Relaxed structures: Fm-3m PbSe(100) on P4/nmm LaCuOS(001)

4 cells of PbSe(100) on 5 of LaCuOS(001), with [01-1] along [120]; the film is strained by +2.0% and +2.0% in the plane and −0.4% along its normal. The learned potential PET-MAD placed the film on the substrate, for up to three pairs of terminations. DFT then relaxed up to 6 Å on each side of the interface, with the rest of the substrate held and the rest of the film rigid, and the same atoms of each slab alone.

The interface (30 Cu, 30 La, 30 O, 32 Pb, 30 S and 32 Se atoms), relaxed in r2SCAN+rVV10:
184
Lattice="3.9645 7.929 0 -7.929 3.9645 0 0 0 61.44" pbc="T T F"
Cu -3.971 3.955 6.609
Cu -0.006 3.955 6.609
Cu -3.971 7.919 6.609
Cu -0.006 7.919 6.609
Cu 3.958 7.919 6.609
S 0.002 1.972 7.394
S -3.963 5.936 7.394
S 0.002 5.936 7.394
S -3.963 9.901 7.394
S 0.002 9.901 7.394
La -5.944 3.966 9.146
La -1.98 3.966 9.146
La -5.944 7.93 9.146
La -1.98 7.93 9.146
La 1.984 7.93 9.146
O -1.981 1.983 10.403
O -7.927 3.965 10.385
O -3.962 3.965 10.385
O 0.003 3.965 10.385
O -5.945 5.948 10.403
O -1.981 5.948 10.403
O 1.984 5.948 10.403
O -3.962 7.929 10.385
O 0.003 7.929 10.385
O -1.981 9.912 10.403
La -3.963 1.982 11.664
La 0.002 1.982 11.664
La -3.963 5.947 11.664
La 0.002 5.947 11.664
La -3.963 9.911 11.664
S -5.947 3.965 13.257
S -1.982 3.965 13.257
S 1.982 3.965 13.257
S -1.982 7.929 13.257
S 1.982 7.929 13.257
Cu 0 0 14.605
Cu -1.982 1.982 14.605
Cu -3.965 3.965 14.605
Cu 0 3.965 14.605
Cu -5.947 5.947 14.605
Cu -1.982 5.947 14.605
Cu 1.982 5.947 14.605
Cu -3.965 7.929 14.605
Cu 0 7.929 14.605
Cu -1.982 9.911 14.605
S -3.964 1.982 15.952
S 0 1.982 15.952
S -3.965 5.947 15.952
S 0 5.947 15.952
S -3.965 9.911 15.952
La -5.947 3.965 17.571
La -1.982 3.965 17.571
La 1.982 3.965 17.571
La -1.982 7.929 17.571
La 1.982 7.929 17.571
O 0 0 18.837
O -1.982 1.982 18.837
O -3.965 3.965 18.837
O 0 3.965 18.837
O -5.947 5.947 18.837
O -1.982 5.947 18.837
O 1.982 5.947 18.837
O -3.965 7.929 18.837
O 0 7.929 18.837
O -1.982 9.911 18.837
La -3.964 1.982 20.103
La 0 1.982 20.103
La -3.965 5.947 20.103
La 0 5.947 20.103
La -3.965 9.911 20.103
S -5.947 3.965 21.721
S -1.982 3.965 21.721
S 1.982 3.965 21.721
S -1.982 7.929 21.721
S 1.982 7.929 21.721
Cu 0 0 23.069
Cu -1.982 1.982 23.069
Cu -3.965 3.965 23.069
Cu 0 3.965 23.069
Cu -5.947 5.947 23.069
Cu -1.982 5.947 23.069
Cu 1.982 5.947 23.069
Cu -3.965 7.929 23.069
Cu 0 7.929 23.069
Cu -1.982 9.911 23.069
S -3.964 1.982 24.417
S 0 1.982 24.417
S -3.965 5.947 24.417
S 0 5.947 24.417
S -3.965 9.911 24.417
La -5.942 3.977 26.036
La -1.988 3.956 26.037
La -5.95 7.916 26.036
La -1.98 7.929 26.027
La 1.98 7.943 26.038
O -1.988 1.982 27.325
O -7.922 3.972 27.288
O -3.965 3.966 27.294
O -0.011 3.96 27.289
O -5.946 5.949 27.323
O -1.988 5.947 27.318
O 1.979 5.948 27.283
O -3.955 7.929 27.29
O -0.01 7.931 27.302
O -1.974 9.915 27.316
La -0.005 5.939 28.539
La -3.961 9.917 28.524
La -3.965 1.993 28.588
La -0.004 1.985 28.612
La -3.963 5.941 28.584
S 1.911 3.937 30.182
S 2.049 7.958 30.205
S -2.07 3.859 30.307
S -5.854 4.078 30.294
S -2.005 7.939 30.414
Cu 2.013 5.94 30.949
Cu -1.816 5.862 31.349
Cu -2.209 10.016 31.345
Cu -2.244 1.917 31.433
Cu -5.714 6.018 31.414
Pb -4.168 4.05 33.205
Pb -0.08 2.176 33.34
Se -0.963 5.074 33.502
Se -4.985 6.944 33.512
Pb -2.105 7.998 33.453
Se 0.841 9.007 33.513
Se -3.047 10.918 33.474
Pb 1.815 6.159 33.577
Se -0.077 2.056 36.269
Se -4.034 4.032 36.391
Se 1.921 6.015 36.433
Pb -3.018 10.938 36.436
Pb -1.134 5.055 36.463
Pb -5.045 6.965 36.466
Se -2.056 7.997 36.538
Pb 0.899 9.068 36.469
Pb -0.08 2.051 39.54
Pb -4.044 4.034 39.54
Se -1.071 5.025 39.54
Pb 1.903 6.016 39.54
Se -5.035 7.007 39.54
Pb -2.062 7.998 39.54
Se 0.912 8.989 39.54
Se -3.053 10.971 39.54
Se -0.08 2.051 42.601
Se -4.044 4.034 42.601
Pb -1.071 5.025 42.601
Se 1.903 6.016 42.601
Pb -5.035 7.007 42.601
Se -2.062 7.998 42.601
Pb 0.912 8.989 42.601
Pb -3.053 10.971 42.601
Pb -0.08 2.051 45.663
Pb -4.044 4.034 45.663
Se -1.071 5.025 45.663
Pb 1.903 6.016 45.663
Se -5.035 7.007 45.663
Pb -2.062 7.998 45.663
Se 0.912 8.989 45.663
Se -3.053 10.971 45.663
Se -0.08 2.051 48.724
Se -4.044 4.034 48.724
Pb -1.071 5.025 48.724
Se 1.903 6.016 48.724
Pb -5.035 7.007 48.724
Se -2.062 7.998 48.724
Pb 0.912 8.989 48.724
Pb -3.053 10.971 48.724
Pb -0.073 2.033 51.926
Pb -4.038 4.015 51.926
Se -1.048 4.966 51.913
Pb 1.909 5.998 51.926
Se -5.012 6.948 51.913
Pb -2.056 7.98 51.926
Se 0.935 8.93 51.913
Se -3.03 10.912 51.913
Se -0.032 1.947 54.816
Se -3.997 3.929 54.816
Pb -1.136 5.133 54.785
Se 1.95 5.911 54.816
Pb -5.1 7.115 54.785
Se -2.015 7.894 54.816
Pb 0.847 9.097 54.785
Pb -3.118 11.079 54.785

The strained slab of Fm-3m PbSe(100) alone (32 Pb and 32 Se atoms), relaxed in r2SCAN+rVV10:
64
Lattice="3.9645 7.929 0 -7.929 3.9645 0 0 0 34.56" pbc="T T F"
Pb -0.035 2.186 6.627
Pb -4.214 4.105 6.624
Se -0.968 4.979 6.605
Pb 1.734 6.083 6.628
Se -5.141 6.895 6.598
Pb -2.018 8.136 6.627
Se 0.807 8.878 6.602
Se -2.95 10.926 6.606
Se -0.108 2.013 9.499
Se -4.044 4.002 9.499
Pb -1.095 5.025 9.491
Se 1.903 5.983 9.501
Pb -5.061 7.005 9.487
Se -2.088 7.955 9.499
Pb 0.885 8.98 9.49
Pb -3.076 10.969 9.49
Pb -0.106 2.062 12.687
Pb -4.07 4.045 12.687
Se -1.097 5.036 12.687
Pb 1.876 6.027 12.687
Se -5.061 7.018 12.687
Pb -2.088 8.009 12.687
Se 0.885 9 12.687
Se -3.079 10.983 12.687
Se -0.106 2.062 15.748
Se -4.07 4.045 15.748
Pb -1.097 5.036 15.748
Se 1.876 6.027 15.748
Pb -5.061 7.018 15.748
Se -2.088 8.009 15.748
Pb 0.885 9 15.748
Pb -3.079 10.983 15.748
Pb -0.106 2.062 18.809
Pb -4.07 4.045 18.809
Se -1.097 5.036 18.809
Pb 1.876 6.027 18.809
Se -5.061 7.018 18.809
Pb -2.088 8.009 18.809
Se 0.885 9 18.809
Se -3.079 10.983 18.809
Se -0.106 2.062 21.87
Se -4.07 4.045 21.87
Pb -1.097 5.036 21.87
Se 1.876 6.027 21.87
Pb -5.061 7.018 21.87
Se -2.088 8.009 21.87
Pb 0.885 9 21.87
Pb -3.079 10.983 21.87
Pb -0.099 2.044 25.073
Pb -4.064 4.027 25.073
Se -1.074 4.977 25.059
Pb 1.883 6.009 25.073
Se -5.038 6.959 25.059
Pb -2.082 7.991 25.073
Se 0.908 8.941 25.059
Se -3.056 10.924 25.059
Pb -1.162 5.144 27.932
Pb -5.126 7.126 27.932
Pb 0.821 9.108 27.932
Pb -3.144 11.091 27.932
Se -0.058 1.958 27.962
Se -4.023 3.94 27.962
Se 1.924 5.923 27.962
Se -2.041 7.905 27.962
